Relaxed surfaces of Sr4Na2Si5Zn5 (R3m)

Miller indices refer to the conventional cell with roughly a = 4.3 Å, c = 69.6 Å. A slab's termination, or an adsorbate's site, needn't be the most stable one. Unless it was free, the lattice is the bulk crystal's, which may come from another functional.

A (0001) slab (2 Na, 5 Si, 4 Sr and 5 Zn atoms), relaxed in r2SCAN+rVV10 with the first 8 atoms held:
16
Lattice="4.2796 0 0 -2.1398 3.7062 0 0 0 36.6092" pbc="T T F"
Zn 2.14 1.235 13.805
Si 0 2.471 13.805
Sr 0 0 16.047
Si 2.14 1.235 18.279
Zn 0 2.471 18.283
Sr 0 0 20.521
Zn 2.14 1.235 22.765
Si 0 2.471 22.76
Na 0 0 7.656
Zn 0 2.471 9.344
Si 2.14 1.235 9.368
Sr 0 0 11.583
Sr 0 0 24.985
Si 2.14 1.235 27.198
Zn 0 2.471 27.223
Na 0 0 28.911

A (01-18) slab (8 Na, 20 Si, 16 Sr and 20 Zn atoms), relaxed in r2SCAN+rVV10 with the first 24 atoms held:
64
Lattice="4.2796 0 0 0 25.0979 0 0 0 28.8885" pbc="T T F"
Si 0 7.16 12.25
Si 2.14 16.82 12.357
Si 0 1.398 12.47
Sr 0 14.282 12.613
Na 2.14 5.15 12.733
Sr 2.14 23.962 12.728
Si 2.14 11.734 12.866
Si 0 21.425 12.985
Zn 0 11.248 14.001
Zn 2.14 20.944 14.123
Na 2.14 2.466 14.271
Sr 2.14 8.712 14.259
Sr 0 18.394 14.375
Zn 0 6.169 14.514
Zn 2.14 15.851 14.629
Zn 0 0.446 14.75
Si 2.14 5.701 15.657
Si 0 15.361 15.763
Si 2.14 25.037 15.877
Sr 2.14 12.823 16.02
Na 0 3.69 16.14
Sr 0 22.503 16.135
Si 0 10.275 16.273
Si 2.14 19.966 16.392
Zn 0 8.924 7.997
Zn 2.14 18.584 8.129
Zn 0 3.197 8.263
Si 2.14 8.576 8.817
Si 0 18.159 8.918
Na 0 6.264 8.963
Si 2.14 2.921 9.063
Sr 2.14 15.535 9.081
Sr 0 0.126 9.206
Si 0 13.285 9.641
Si 2.14 23.015 9.741
Zn 2.14 12.713 10.576
Zn 0 22.43 10.71
Sr 0 10.236 10.83
Na 0 3.976 11.033
Zn 2.14 7.573 11.022
Sr 2.14 19.934 10.954
Zn 0 17.241 11.183
Zn 2.14 1.852 11.315
Zn 2.14 9.838 17.411
Zn 0 19.512 17.521
Sr 0 7.231 17.621
Na 0 1.057 17.742
Sr 2.14 16.914 17.716
Zn 2.14 4.662 17.923
Zn 0 14.397 18.007
Zn 2.14 24.136 18.193
Si 0 4.265 19.139
Si 2.14 13.92 19.211
Si 0 23.569 19.324
Sr 0 11.434 19.482
Sr 2.14 21.054 19.551
Si 2.14 8.902 19.707
Si 0 18.54 19.818
Na 2.14 2.283 19.867
Zn 0 8.301 20.588
Zn 2.14 17.938 20.694
Sr 2.14 5.86 20.916
Sr 0 15.475 21.004
Na 2.14 24.174 21.257

A (11-23) slab (10 Na, 25 Si, 20 Sr and 25 Zn atoms), relaxed in r2SCAN+rVV10 with the first 30 atoms held:
80
Lattice="7.4125 0 0 -1.2354 23.169 0 0 0 25.8475" pbc="T T F"
Sr 2.471 20.346 10.93
Si 0 22.568 11.136
Zn 4.942 22.572 11.136
Sr 3.706 1.631 11.343
Si 6.177 3.861 11.55
Zn 1.235 3.866 11.55
Sr 3.706 6.082 11.756
Si 1.235 8.3 11.961
Zn 6.177 8.322 11.963
Na 3.706 9.984 12.118
Na 6.177 11.837 12.289
Zn 1.235 13.467 12.441
Si 3.706 13.488 12.443
Sr 6.177 15.695 12.647
Si 1.235 17.915 12.853
Zn 3.706 17.915 12.853
Sr 6.177 20.149 13.06
Zn 1.235 22.374 13.267
Si 3.706 22.371 13.266
Sr 0 1.434 13.473
Si 2.471 3.663 13.68
Zn 4.942 3.669 13.681
Sr 0 5.884 13.886
Zn 2.471 8.124 14.094
Si 4.942 8.102 14.092
Na 0 9.786 14.248
Na 2.471 11.639 14.42
Si 0 13.29 14.573
Zn 4.942 13.27 14.571
Sr 2.471 15.497 14.778
Na 2.79 12.011 6.085
Na 6.598 12.363 7.7
Si 1.409 10.276 8.046
Si 3.943 13.848 8.086
Sr 6.218 16.073 8.413
Si 1.063 18.338 8.529
Zn 6.776 9.444 8.83
Zn 1.842 12.871 8.832
Sr 6.178 20.519 8.776
Na 4.132 10.959 8.856
Zn 3.357 18.242 8.899
Si 3.924 22.788 8.959
Sr 0.005 1.821 9.183
Zn 1.617 22.74 9.274
Si 2.271 4.023 9.379
Sr 0.068 6.286 9.573
Zn 4.579 4.032 9.691
Zn 2.477 8.756 9.726
Si 4.951 8.352 9.878
Zn 4.917 13.565 10.28
Si -0.001 13.746 10.356
Sr 2.449 15.721 10.388
Zn 0.089 18.088 10.721
Si 4.996 18.11 10.705
Na 1.017 10.991 10.826
Zn 0.067 17.727 14.99
Si 5.001 17.71 15.032
Sr 2.477 19.946 15.13
Si -0.047 22.206 15.434
Zn 4.884 22.189 15.403
Sr 3.729 1.248 15.56
Zn 1.333 3.507 15.806
Si 6.246 3.535 15.854
Sr 3.65 5.833 15.999
Zn 6.336 7.977 16.007
Si 1.245 7.94 16.31
Zn 1.543 13.1 16.486
Na 6.284 11.365 16.787
Si 3.857 13.048 16.798
Zn 3.356 17.565 16.851
Sr 6.204 15.284 16.953
Na 3.061 10.065 17.231
Si 1.052 17.562 17.181
Zn 1.611 22.001 17.236
Sr 6.171 19.756 17.357
Zn 4.63 3.378 17.631
Si 3.909 22.028 17.593
Sr 0.027 1.065 17.762
Si 2.347 3.342 18.005
Sr 0.192 5.537 18.065

A (11-26) slab (10 Na, 25 Si, 20 Sr and 25 Zn atoms), relaxed in r2SCAN+rVV10 with the first 31 atoms held:
80
Lattice="7.4125 0 0 2.4708 23.4636 0 0 0 25.7459" pbc="T T F"
Zn 3.706 16.325 10.917
Si 8.648 16.325 10.917
Si 4.942 6.439 11.26
Zn 2.471 6.461 11.264
Sr 6.177 18.53 11.326
Na 7.412 8.102 11.568
Si 3.706 20.724 11.733
Zn 8.648 20.727 11.734
Na 2.471 9.932 11.908
Sr 6.177 22.928 12.142
Zn 4.942 11.542 12.207
Si 7.412 11.562 12.21
Zn 1.235 1.671 12.552
Si 6.177 1.666 12.551
Sr 2.471 13.742 12.615
Sr 3.706 3.859 12.958
Si 4.942 15.934 13.021
Zn 7.412 15.934 13.021
Si 1.235 6.049 13.364
Zn 6.177 6.071 13.368
Sr 2.471 18.139 13.43
Na 3.706 7.712 13.672
Zn 4.942 20.337 13.838
Si 7.412 20.334 13.837
Na 6.177 9.542 14.012
Sr 2.471 22.538 14.246
Zn 1.235 11.152 14.31
Si 3.706 11.172 14.314
Si 2.471 1.275 14.655
Zn 4.942 1.281 14.656
Sr 6.177 13.351 14.718
Na 2.729 11.091 7.268
Si 7.59 12.347 7.853
Sr 3.927 0.17 8.016
Na 7.489 9.343 8.098
Si 6.054 2.422 8.272
Sr 2.454 14.53 8.449
Zn 0.93 2.337 8.628
Zn 5.494 11.714 8.585
Sr 3.755 4.647 8.724
Si 4.734 16.749 8.781
Si 1.43 6.86 9.071
Zn 7.043 16.634 9.082
Sr 2.462 18.937 9.172
Zn 6.522 6.73 9.414
Na 3.904 8.679 9.465
Si 7.497 21.138 9.603
Zn 5.142 21.091 9.81
Zn 8.514 11.789 10.033
Sr 9.851 23.219 10.033
Si 3.653 11.867 10.09
Si 2.548 2.014 10.392
Zn 5.044 2.024 10.445
Sr 6.136 14.082 10.518
Sr 7.453 4.223 10.918
Sr 7.392 3.518 14.993
Zn 3.723 15.539 15.124
Si 8.664 15.589 15.146
Sr 6.08 17.744 15.167
Si 4.861 5.719 15.521
Zn 2.348 5.76 15.532
Si 3.653 19.967 15.936
Zn 8.586 19.694 16.028
Zn 5.26 10.842 16.208
Na 7.314 7.745 16.256
Na 2.612 9.216 16.336
Sr 6.28 22.132 16.413
Zn 0.856 0.99 16.469
Si 7.573 10.791 16.49
Si 5.972 0.925 16.791
Sr 2.413 13.053 16.85
Sr 3.676 3.064 17.169
Si 4.835 15.066 17.188
Zn 7.046 16.025 17.243
Zn 6.484 5.319 17.27
Zn 5.279 19.362 17.584
Si 1.347 5.171 17.65
Sr 2.717 17.319 17.72
Si 7.422 18.57 17.968
Na 3.727 6.61 18.327

A (11-23) slab (10 Na, 25 Si, 20 Sr and 25 Zn atoms), relaxed in r2SCAN+rVV10 with the first 31 atoms held:
80
Lattice="7.4125 0 0 -1.2354 23.169 0 0 0 25.8991" pbc="T T F"
Zn 1.235 22.77 10.98
Si 3.706 22.766 10.98
Sr 0 1.829 11.187
Si 2.471 4.058 11.393
Zn 4.942 4.064 11.394
Sr 0 6.279 11.599
Zn 2.471 8.519 11.807
Si 4.942 8.497 11.805
Na 0 10.182 11.961
Na 2.471 12.034 12.133
Si 0 13.685 12.286
Zn 4.942 13.665 12.284
Sr 2.471 15.893 12.491
Zn 0 18.113 12.697
Si 4.942 18.113 12.697
Sr 2.471 20.346 12.904
Si 0 22.568 13.11
Zn 4.942 22.572 13.111
Sr 3.706 1.631 13.317
Zn 1.235 3.866 13.525
Si 6.177 3.861 13.524
Sr 3.706 6.082 13.73
Si 1.235 8.3 13.936
Zn 6.177 8.322 13.938
Na 3.706 9.984 14.092
Na 6.177 11.837 14.264
Zn 1.235 13.467 14.415
Si 3.706 13.488 14.417
Sr 6.177 15.695 14.622
Si 1.235 17.915 14.828
Zn 3.706 17.915 14.828
Na 2.689 12.696 7.347
Na 0.044 10.656 7.626
Si 0.169 13.897 7.876
Sr 2.463 16.292 8.223
Zn 5.318 13.832 8.295
Si 4.757 18.487 8.376
Sr 2.502 20.745 8.619
Zn -0.361 18.494 8.731
Si 0.213 22.949 8.797
Sr 3.708 2.029 9.019
Zn 5.322 22.92 9.127
Si 5.977 4.269 9.223
Sr 3.699 6.484 9.429
Zn 0.881 4.232 9.52
Si 1.287 8.711 9.617
Na 3.625 10.368 9.598
Zn 6.375 8.73 9.879
Zn 1.188 13.755 10.096
Si 3.68 13.789 10.076
Na 6.243 12.021 10.154
Sr 6.172 16.038 10.358
Si 1.29 18.284 10.53
Zn 3.783 18.297 10.565
Sr 6.196 20.546 10.842
Sr 6.151 20.191 14.992
Zn 1.163 22.406 15.246
Si 3.652 22.399 15.258
Sr -0.112 5.888 15.504
Sr 0.083 1.613 15.567
Si 2.499 3.74 15.678
Zn 4.958 3.675 15.665
Si 4.832 8.194 16.097
Zn 2.342 7.907 16.19
Zn 5.33 13.304 16.321
Na -0.171 10.152 16.587
Si 0.234 13.203 16.636
Zn -0.391 17.796 16.669
Na 2.788 11.525 16.831
Sr 2.464 15.504 16.792
Si 4.72 17.714 17
Zn 5.298 22.291 17.059
Sr 2.474 19.991 17.192
Si 0.183 22.173 17.426
Sr 3.654 1.335 17.607
Si 6.048 3.42 17.786
Zn 0.854 4.378 17.75
Zn 6.488 7.698 17.775
Sr 3.92 5.695 18.091
Si 1.213 6.932 18.236

A (11-29) slab (10 Na, 25 Si, 20 Sr and 25 Zn atoms), relaxed in r2SCAN+rVV10 with the first 29 atoms held:
80
Lattice="7.4125 0 0 -1.2354 23.9465 0 0 0 25.6231" pbc="T T F"
Sr 2.471 20.936 11.137
Na 0 5.644 11.324
Si 1.235 13.892 11.398
Zn 3.706 13.892 11.398
Zn 0 23.098 11.739
Si 4.942 23.093 11.737
Na 2.471 7.437 11.823
Sr 6.177 16.053 11.999
Sr 3.706 1.295 12.335
Si 0 9.034 12.267
Zn 4.942 9.015 12.262
Zn 1.235 18.206 12.598
Si 3.706 18.203 12.597
Si 1.235 3.441 12.932
Zn 6.177 3.463 12.938
Sr 2.471 11.17 12.862
Sr 6.177 20.362 13.198
Na 3.706 5.071 13.386
Zn 0 13.318 13.46
Si 4.942 13.318 13.46
Si 1.235 22.519 13.799
Zn 3.706 22.525 13.8
Na 6.177 6.863 13.884
Sr 2.471 15.479 14.061
Zn 1.235 8.441 14.323
Si 3.706 8.461 14.329
Sr 0 0.722 14.397
Si 0 17.629 14.659
Zn 4.942 17.633 14.66
Na 2.717 9.017 7.281
Na 0.041 7.192 8.038
Si 0.186 10.206 8.002
Sr 5.959 17.145 7.953
Sr 3.489 2.36 8.282
Si 3.824 19.344 8.409
Zn 5.48 9.527 8.626
Si 1.327 4.576 8.683
Zn 1.524 19.227 8.711
Sr 2.456 12.338 8.768
Zn 6.436 4.415 9.035
Sr 6.144 21.523 9.021
Na 3.837 6.355 9.235
Si 4.849 14.493 9.296
Zn -0.22 14.419 9.531
Si 1.147 23.664 9.639
Zn 3.505 23.635 9.849
Sr 2.506 16.555 9.943
Zn 1.113 9.444 10.123
Si 3.664 9.516 10.161
Sr 0.035 1.762 10.273
Si -0.065 18.761 10.464
Zn 4.853 18.755 10.54
Sr 6.167 11.722 10.729
Si 4.87 3.926 10.78
Zn 2.38 4.022 10.865
Sr 6.261 10.635 14.556
Sr 2.569 19.825 14.889
Si 4.869 2.878 15.033
Zn 2.37 2.952 15.058
Si 1.281 12.766 15.494
Zn 3.771 12.55 15.587
Na 0.047 4.859 15.811
Si 4.988 21.945 15.842
Zn 0.051 21.686 15.924
Sr 6.135 15.004 16.177
Na 2.718 6.493 16.262
Si 0.069 7.862 16.354
Sr 3.585 0.111 16.494
Zn 5.267 8.814 16.547
Zn 6.494 2.432 16.748
Si 3.797 17.017 16.656
Zn 1.576 17.927 16.782
Si 1.353 2.257 17.127
Sr 2.191 10.064 17.064
Zn -0.372 12.088 17.085
Si 4.904 11.269 17.425
Sr 5.928 19.172 17.41
Zn 3.369 21.204 17.441
Si 1.219 20.397 17.746
Na 3.76 3.572 17.905

A (1 1 -2 12) slab (12 Na, 30 Si, 24 Sr and 30 Zn atoms), relaxed in r2SCAN+rVV10 with the first 41 atoms held:
96
Lattice="7.4125 0 0 2.4708 24.6066 0 0 0 29.1146" pbc="T T F"
Si 3.706 16.412 12.16
Zn 8.648 16.415 12.161
Na 6.177 5.005 12.492
Sr 2.471 23.448 12.488
Si 4.942 11.473 12.61
Zn 7.412 11.473 12.61
Sr 6.177 18.513 12.94
Zn 1.235 6.54 13.062
Si 3.706 6.559 13.069
Si 4.942 0.93 13.263
Zn 2.471 0.951 13.271
Sr 2.471 13.575 13.39
Zn 3.706 20.618 13.72
Si 8.648 20.612 13.719
Sr 6.177 8.637 13.84
Na 7.412 2.516 13.851
Zn 4.942 15.671 14.167
Si 7.412 15.667 14.166
Na 2.471 4.26 14.499
Sr 6.177 22.704 14.494
Si 1.235 10.728 14.616
Zn 3.706 10.728 14.616
Sr 2.471 17.769 14.946
Zn 4.942 5.796 15.068
Si 7.412 5.815 15.075
Si 1.235 0.186 15.269
Zn 6.177 0.206 15.277
Sr 6.177 12.831 15.396
Si 4.942 19.868 15.725
Zn 7.412 19.873 15.727
Sr 2.471 7.893 15.847
Na 3.706 1.771 15.858
Si 3.706 14.923 16.172
Zn 8.648 14.927 16.174
Na 6.177 3.516 16.505
Sr 2.471 21.96 16.501
Si 4.942 9.984 16.622
Zn 7.412 9.984 16.622
Sr 6.177 17.025 16.952
Zn 1.235 5.051 17.075
Si 3.706 5.071 17.082
Si 4.854 22.827 7.754
Na 6.422 6.899 8.112
Zn 7.135 22.721 8.092
Sr 7.42 0.235 8.46
Na 3.739 5.055 8.488
Si 3.879 8.026 8.929
Sr 6.289 19.915 8.921
Si 5.117 2.527 9.209
Zn 2.809 2.278 9.531
Zn 1.762 7.319 9.491
Zn 3.768 22.02 9.705
Si 8.721 22.088 9.762
Na 7.586 4.175 9.853
Sr 6.166 10.079 9.867
Si 7.491 17.285 10.142
Zn 5.217 17.055 10.48
Si 8.483 12.112 10.577
Sr 6.191 24.152 10.593
Zn 4.852 7.103 10.947
Zn 3.363 12.062 10.881
Sr 2.473 19.197 10.886
Si 7.373 7.207 11.019
Si 1.202 1.686 11.22
Zn 6.128 1.782 11.277
Sr 6.303 14.271 11.26
Si 4.953 21.297 11.748
Zn 7.419 21.323 11.709
Na 3.606 3.633 11.797
Sr 2.445 9.295 11.808
Sr 2.492 12.058 17.31
Zn 4.866 24.128 17.341
Si 7.363 24.059 17.358
Zn 3.477 19.201 17.523
Si 8.541 19.05 17.745
Sr 6.202 7.17 17.821
Si 7.316 14.213 18.157
Zn 4.851 14.254 18.224
Na 7.345 1.324 18.319
Sr 6.16 21.15 18.515
Zn 3.774 9.298 18.626
Si 1.288 9.299 18.691
Na 2.603 2.776 18.76
Zn 5.264 4.422 18.871
Sr 2.353 16.368 18.947
Zn 8.963 23.395 19.031
Si 7.572 4.355 19.164
Si 3.838 23.203 19.327
Sr 6.107 11.515 19.412
Zn 1.441 13.545 19.801
Sr 2.501 6.445 19.889
Si 3.705 13.426 20.222
Na 6.24 24.458 20.225
Zn 7.115 8.704 20.368
Si 4.828 8.576 20.682
Sr 2.678 10.697 21.316

A (11-26) slab (10 Na, 25 Si, 20 Sr and 25 Zn atoms), relaxed in r2SCAN+rVV10 with the first 30 atoms held:
80
Lattice="7.4125 0 0 2.4708 23.4636 0 0 0 25.6775" pbc="T T F"
Sr 6.177 15.693 10.85
Sr 7.412 5.81 11.193
Zn 3.706 17.886 11.257
Si 8.648 17.886 11.257
Zn 2.471 8.022 11.603
Si 4.942 8 11.599
Sr 6.177 20.091 11.666
Na 7.412 9.663 11.908
Si 3.706 22.285 12.073
Zn 8.648 22.289 12.074
Na 2.471 11.493 12.247
Sr 3.706 1.025 12.482
Zn 4.942 13.103 12.546
Si 7.412 13.123 12.55
Zn 1.235 3.232 12.891
Si 6.177 3.227 12.89
Sr 2.471 15.303 12.954
Sr 3.706 5.42 13.297
Si 4.942 17.495 13.361
Zn 7.412 17.495 13.361
Si 1.235 7.61 13.703
Zn 6.177 7.632 13.707
Sr 2.471 19.7 13.77
Na 3.706 9.273 14.012
Zn 4.942 21.898 14.177
Si 7.412 21.895 14.177
Na 6.177 11.103 14.351
Sr 7.412 0.635 14.586
Zn 8.648 12.713 14.65
Si 3.706 12.733 14.654
Na 7.454 10.524 7.623
Na 2.685 12.562 7.588
Si 1.245 0.608 7.938
Sr 3.953 1.856 8.195
Si 7.581 13.753 8.187
Zn 8.99 23.272 8.326
Zn 5.32 13.654 8.612
Zn 0.888 3.186 8.692
Si 6.072 4.121 8.74
Sr 2.448 16.083 8.738
Sr 3.651 6.14 9.066
Si 4.745 18.223 9.111
Si 1.293 8.446 9.446
Zn 7.051 18.234 9.422
Sr 2.584 20.503 9.496
Na 3.65 10.04 9.585
Zn 6.379 8.38 9.701
Zn 4.879 22.936 9.879
Si 7.359 22.657 9.968
Na 6.254 11.658 10.27
Zn 8.598 13.405 10.382
Si 3.683 13.452 10.376
Sr 7.321 1.421 10.741
Si 2.48 3.605 10.752
Zn 4.952 3.627 10.792
Si 2.478 2.827 15.017
Zn 4.95 2.821 14.986
Sr 7.3 5.048 15.049
Sr 6.217 14.929 15.007
Zn 3.813 17.141 15.467
Si 8.727 17.141 15.509
Zn 2.341 7.001 15.921
Si 4.834 7.297 15.856
Sr 6.152 19.416 15.87
Zn 8.862 21.579 16.09
Si 3.798 21.469 16.309
Na 7.246 9.214 16.489
Zn 5.341 12.407 16.525
Sr 3.649 0.311 16.726
Si 7.654 12.279 16.844
Na 2.796 10.563 16.873
Si 6.074 2.328 17.035
Zn 0.898 3.247 17.068
Sr 2.518 14.531 17.194
Zn 7.113 16.836 17.277
Zn 6.508 6.649 17.471
Sr 3.941 4.597 17.583
Si 4.827 16.746 17.635
Si 1.215 5.784 17.853
Sr 2.704 18.99 17.895

A (01-15) slab (6 Na, 15 Si, 12 Sr and 15 Zn atoms), relaxed in r2SCAN+rVV10 with the first 19 atoms held:
48
Lattice="4.2796 0 0 2.1398 23.8826 0 0 0 26.1756" pbc="T T F"
Si 2.14 5.112 11.204
Zn 2.14 15.079 11.315
Zn 4.28 19.725 11.28
Sr 4.28 2.641 11.822
Sr 4.28 12.606 11.932
Si 2.14 0.167 12.438
Zn 2.14 10.125 12.547
Si 2.14 19.402 12.473
Na 4.28 6.426 12.835
Sr 4.28 16.926 13.089
Zn 2.14 4.494 13.597
Zn 2.14 23.735 13.633
Si 4.28 9.825 13.745
Si 2.14 14.44 13.702
Sr 4.28 21.247 14.246
Na 2.14 7.904 14.51
Si 4.28 4.154 14.784
Zn 4.28 14.121 14.895
Zn 2.14 18.766 14.86
Zn 2.14 20.574 8.044
Sr 2.14 3.518 8.243
Sr 2.14 13.534 8.512
Na 2.14 7.382 8.743
Si 4.28 20.252 8.883
Si 4.28 1.386 8.957
Zn 4.28 11.029 9.095
Sr 2.14 17.761 9.505
Zn 2.14 0.917 10.026
Zn 4.28 5.432 10.014
Si 2.14 10.654 10.045
Si 4.28 15.327 10.056
Sr 2.14 22.367 10.615
Na 4.28 8.662 10.918
Sr 2.14 1.74 15.543
Sr 2.14 11.458 15.604
Si 2.14 23.061 16.042
Si 4.28 18.496 16.115
Zn 4.28 8.933 16.246
Na 2.14 5.808 16.347
Sr 2.14 16.076 16.668
Zn 4.28 22.71 17.022
Zn 4.28 3.723 17.269
Si 2.14 8.66 17.343
Si 4.28 13.594 17.294
Sr 2.14 20.265 17.665
Zn 2.14 13.273 18.141
Si 2.14 3.714 18.186
Na 4.28 6.877 18.711

A (1 1 -2 15) slab (12 Na, 30 Si, 24 Sr and 30 Zn atoms), relaxed in r2SCAN+rVV10 with the first 38 atoms held:
96
Lattice="7.4125 0 0 -1.2354 25.4302 0 0 0 29.1034" pbc="T T F"
Na 2.471 25.164 12.228
Sr 6.177 20.708 12.521
Sr 6.177 10.795 12.641
Sr 2.471 15.753 12.582
Sr 2.471 5.837 12.7
Na 6.177 1.422 13.011
Zn 0 17.789 13.526
Si 4.942 17.784 13.524
Zn 1.235 22.749 13.467
Si 3.706 22.729 13.458
Zn 0 7.86 13.639
Si 4.942 7.86 13.639
Zn 1.235 12.823 13.581
Si 3.706 12.819 13.58
Zn 1.235 2.907 13.7
Si 3.706 2.926 13.709
Na 6.177 24.263 14.17
Sr 6.177 14.853 14.523
Sr 2.471 19.808 14.462
Sr 6.177 4.937 14.642
Sr 2.471 9.895 14.582
Na 2.471 0.521 14.953
Si 0 21.829 15.399
Zn 4.942 21.849 15.409
Si 0 11.919 15.521
Zn 4.942 11.922 15.523
Si 1.235 16.884 15.465
Zn 3.706 16.889 15.467
Zn 4.942 2.007 15.642
Si 1.235 6.96 15.58
Zn 3.706 6.96 15.58
Si 0 2.025 15.65
Na 2.471 23.363 16.111
Sr 6.177 18.908 16.403
Sr 6.177 8.994 16.523
Sr 2.471 13.953 16.464
Sr 2.471 4.036 16.583
Na 4.942 25.051 16.894
Si 1.135 20.394 7.731
Zn 3.414 20.282 8.07
Sr 6.183 22.369 8.578
Sr 2.557 17.425 8.696
Na 6.409 3.718 8.801
Na 3.775 1.82 9.304
Si 3.889 24.588 9.513
Si 3.724 14.644 9.645
Zn 0.048 19.463 9.626
Si 3.894 4.814 9.743
Si 5.003 19.532 9.687
Zn 1.569 24.336 9.78
Zn 1.448 14.451 10.034
Zn 1.762 4.077 10.212
Na 0.178 0.79 10.307
Sr 6.139 16.568 10.591
Sr 2.366 11.599 10.7
Sr 2.479 21.531 10.67
Sr 6.189 6.774 10.786
Si -0.026 23.597 11.44
Zn 4.927 23.683 11.517
Si -0.096 13.689 11.64
Zn 4.858 13.67 11.581
Si 1.244 18.59 11.602
Zn 3.71 18.646 11.579
Zn 4.864 3.714 11.682
Si -0.031 3.786 11.724
Si 1.129 8.838 11.696
Zn 3.475 8.657 11.899
Zn -0.232 16.081 17.201
Si 4.832 15.908 17.408
Si 3.658 20.925 17.412
Zn 1.164 20.998 17.411
Zn -0.001 6.091 17.525
Si 4.951 6.152 17.498
Zn 1.151 11.078 17.523
Si 3.609 11.057 17.46
Zn 1.209 1.076 17.607
Si 3.683 1.093 17.666
Sr 2.46 17.943 18.35
Sr 6.073 13.151 18.407
Sr 6.174 3.184 18.459
Sr 2.428 8.181 18.515
Na 6.128 22.743 18.535
Zn 5.264 20.152 19.029
Zn 5.154 10.303 19.068
Na 1.368 24.169 19.162
Si 0.135 19.914 19.313
Zn 5.276 0.354 19.356
Si 1.292 5.226 19.412
Zn 3.754 5.304 19.477
Si 0.017 10.117 19.46
Si 0.164 0.262 19.647
Na 2.537 21.097 20.316
Sr 6.263 7.339 20.414
Sr 2.483 2.416 20.546
Zn 7.118 4.488 21.036
Si 4.837 4.419 21.385
